Relaxed structures: P63/mmc Pt2Si3(10-10) on I4/mmm Pt2Si(100)

1 cell of Pt2Si3(10-10) on 2 of Pt2Si(100), with [1-210] along [010]; the film is strained by +0.9% and −0.8% in the plane and −0.1% along its normal. The learned potential PET-MAD placed the film on the substrate, for up to three pairs of terminations. DFT then relaxed up to 6 Å on each side of the interface, with the rest of the substrate held and the rest of the film rigid, and the same atoms of each slab alone.

The strained slab of P63/mmc Pt2Si3(10-10) alone (16 Pt and 24 Si atoms), relaxed in r2SCAN+rVV10:
40
Lattice="3.9379 0 0 0 11.9088 0 0 0 25.6" pbc="T T F"
Si 1.999 8.679 6.511
Si 0.03 0.488 7.249
Si 0.03 4.959 7.249
Pt 0.03 7.337 7.303
Pt 0.029 10.019 7.304
Si 1.999 6.445 8.331
Si 1.998 10.911 8.331
Pt 1.999 1.385 8.353
Pt 1.998 4.063 8.354
Si 0.03 2.726 9.309
Si 0.03 8.677 9.483
Si 1.998 0.518 10.567
Si 1.999 4.928 10.57
Pt 2.004 7.335 10.582
Pt 1.993 10.021 10.583
Pt 0.03 1.383 11.647
Pt 0.03 4.064 11.654
Si 0.034 6.466 11.671
Si 0.025 10.89 11.672
Si 1.999 2.724 12.78
Si 1.999 8.679 12.809
Si 0.03 0.526 13.922
Si 0.03 4.923 13.926
Pt 0.032 7.328 13.923
Pt 0.028 10.03 13.927
Pt 2.001 1.378 15.012
Pt 1.998 4.075 15.027
Si 2 6.492 15.024
Si 1.997 10.869 15.027
Si 0.032 2.724 16.092
Si 0.03 8.692 16.247
Si 1.997 0.531 17.266
Si 1.997 4.94 17.272
Pt 1.999 7.335 17.258
Pt 1.998 10.046 17.265
Pt 0.028 1.385 18.348
Si 0.028 6.477 18.321
Si 0.03 10.907 18.324
Pt 0.027 4.092 18.36
Si 1.997 2.739 19.059
